Relaxed structures: MoS2 on ZrSSe

In the stack, the two sheets are strained by up to about 3% to share a cell.

The stack (Mo4S11Se3Zr3), relaxed in r2SCAN+rVV10:
21
Lattice="6.4096 0 0 -3.2048 5.5509 0 0 0 23.4983" pbc="T T F"
S -1.068 1.851 6.986
S 2.137 3.702 6.986
S -1.068 5.55 6.985
Zr 0 0 8.39
Zr 3.205 1.85 8.385
Zr 0 3.701 8.389
Se 4.27 0.002 10.02
Se 1.073 1.85 10.015
Se 4.272 3.699 10.022
S 0.304 2.021 13.402
S 3.514 2.018 13.393
S -1.29 4.798 13.395
S 1.914 4.792 13.398
Mo 0.31 0.17 14.943
Mo 3.516 0.17 14.942
Mo -1.294 2.947 14.943
Mo 1.912 2.944 14.943
S 0.31 2.021 16.489
S 3.515 2.021 16.488
S -1.292 4.797 16.488
S 1.913 4.796 16.489
